Relaxed surfaces of TlInTe2 (I4/mcm)

Miller indices refer to the conventional cell with roughly a = 8.5 Å, c = 7.2 Å. A slab's termination, or an adsorbate's site, needn't be the most stable one. Unless it was free, the lattice is the bulk crystal's, which may come from another functional.

A (110) slab (6 In, 12 Te and 6 Tl atoms), relaxed in r2SCAN+rVV10:
24
Lattice="7.0262 0 0 -3.3161 6.1944 0 0 0 32.4832" pbc="T T F"
Tl 2.783 4.646 7.581
Te 4.441 1.549 8.019
In 3.48 0.048 10.189
In -1.625 3.049 10.189
Te 1.142 3.58 10.212
Te -2.603 5.712 10.212
Te 4.441 1.549 12.384
Tl 0.928 1.549 13.248
Tl 2.783 4.646 13.214
Te -0.731 4.646 14.067
Te 6.31 0.442 16.242
Te 2.571 2.655 16.242
In 5.361 3.103 16.242
In 0.204 6.188 16.242
Te -0.731 4.646 18.416
Tl 0.928 1.549 19.235
Tl 2.783 4.646 19.269
Te 4.441 1.549 20.099
In 3.48 0.048 22.294
In -1.625 3.049 22.294
Te 1.142 3.58 22.271
Te -2.603 5.712 22.271
Te 4.441 1.549 24.464
Tl 2.783 4.646 24.902

A (110) slab (6 In, 12 Te and 6 Tl atoms), relaxed in r2SCAN+rVV10 with the first 12 atoms held:
24
Lattice="7.0262 0 0 -3.3161 6.1944 0 0 0 31.6431" pbc="T T F"
Te 4.441 1.549 12.388
Tl 0.928 1.549 13.228
Tl 2.783 4.646 13.228
Te -0.731 4.646 14.068
In 3.513 0 16.242
Te 6.305 0.432 16.242
Te 2.576 2.666 16.242
In -1.658 3.097 16.242
Te -0.731 4.646 18.415
Tl 0.928 1.549 19.255
Tl 2.783 4.646 19.255
Te 4.441 1.549 20.096
Tl 0.928 1.549 7.492
Tl 2.783 4.646 7.492
Te 4.441 1.549 7.913
Te 1.154 3.517 10.069
Te -2.615 5.775 10.069
In 3.532 0.032 10.202
In 5.349 3.066 10.202
Te 1.132 3.53 22.169
Te -2.594 5.762 22.169
In -1.655 3.103 22.292
In 0.194 6.189 22.292
Te 4.441 1.549 24.385

A (100) slab (6 In, 12 Te and 6 Tl atoms), relaxed in r2SCAN+rVV10:
24
Lattice="7.2204 0 0 0 8.5245 0 0 0 25.9987" pbc="T T F"
Te 3.61 1.564 7.197
Te 0 6.961 7.197
In 1.805 0 8.651
In 5.415 0 8.651
Tl 1.805 4.262 8.895
Tl 5.415 4.262 8.895
Te 0 1.527 10.252
Te 3.61 6.997 10.252
Te 3.61 2.726 11.46
Te 0 5.799 11.46
Tl 1.805 0 12.999
Tl 5.415 0 12.999
In 1.805 4.262 12.999
In 5.415 4.262 12.999
Te 0 2.726 14.539
Te 3.61 5.799 14.539
Te 3.61 1.527 15.746
Te 0 6.997 15.746
Tl 1.805 4.262 17.103
Tl 5.415 4.262 17.103
In 1.805 0 17.347
In 5.415 0 17.347
Te 0 1.564 18.802
Te 3.61 6.961 18.802

A (310) slab (8 In, 16 Te and 8 Tl atoms), relaxed in r2SCAN+rVV10 with the first 12 atoms held:
32
Lattice="7.2204 0 0 -3.6102 13.4784 0 0 0 26.3756" pbc="T T F"
Te 3.61 11.158 11.089
In 1.805 4.044 11.84
In 5.415 4.044 11.84
Te 0 10.407 12.591
Te 0 5.988 12.812
Tl 1.805 0 13.188
Tl 5.415 0 13.188
Te 3.61 7.491 13.564
Te 3.61 3.071 13.784
In -1.805 9.435 14.536
In 1.805 9.435 14.536
Te 0 2.32 15.287
Te 3.61 13.024 7.158
Tl 1.805 2.377 8.088
Tl 5.416 2.377 8.088
Te 0 10.059 8.097
In -1.814 11.949 9.048
In 1.814 11.949 9.048
Te 3.61 4.928 9.819
Te 3.61 0.472 10.028
Tl -1.807 8.199 10.737
Tl 1.807 8.199 10.737
Te 0 2.09 10.81
Te 3.61 11.377 15.418
Tl 1.805 5.165 15.872
Tl 5.415 5.165 15.872
Te 0 12.917 16.101
Te 0 8.375 16.382
In 1.813 1.28 17.291
In 5.407 1.28 17.291
Te 3.61 3.304 18.125
Te 0 0.41 19.148

A (321) slab (10 In, 20 Te and 10 Tl atoms), relaxed in r2SCAN+rVV10:
40
Lattice="7.0262 0 0 2.2489 16.6177 0 0 0 25.1921" pbc="T T F"
Te 2.473 0.962 7.13
Te 2.522 5.707 7.663
Tl 6.486 14.904 7.789
Te 6.26 3.654 8.391
In 5.153 6.196 8.359
In 3.478 3.178 8.517
Te 6.399 8.521 8.841
Tl 4.852 11.494 8.919
Te 8.158 11.893 9.549
In 1.626 0.419 9.723
Tl 2.692 8.686 9.817
Te 8.123 16.593 10.003
Tl 0.958 5.722 10.703
Te 4.863 14.569 10.757
In 2.086 14.147 10.965
Te 2.602 2.612 11.186
Te 4.393 6.11 11.638
Tl 6.126 2.917 11.876
Te 4.434 10.876 12.194
In 7.238 11.252 12.161
In 5.353 8.339 13.032
Te 8.157 8.715 12.998
Tl 4.216 0.056 13.316
Te 8.199 13.481 13.555
Te 0.714 0.361 14.006
In 3.479 5.444 14.227
Te 0.702 5.022 14.435
Tl 4.607 13.869 14.489
Te 4.468 2.998 15.189
Tl 2.873 10.905 15.375
In 1.691 2.554 15.469
Te 4.434 7.698 15.643
Tl 7.739 8.097 16.273
Te 6.193 11.07 16.351
In 9.114 16.413 16.675
In 7.439 13.395 16.833
Te 6.332 15.937 16.801
Tl 6.105 4.686 17.403
Te 3.043 13.883 17.529
Te 0.843 2.012 18.062
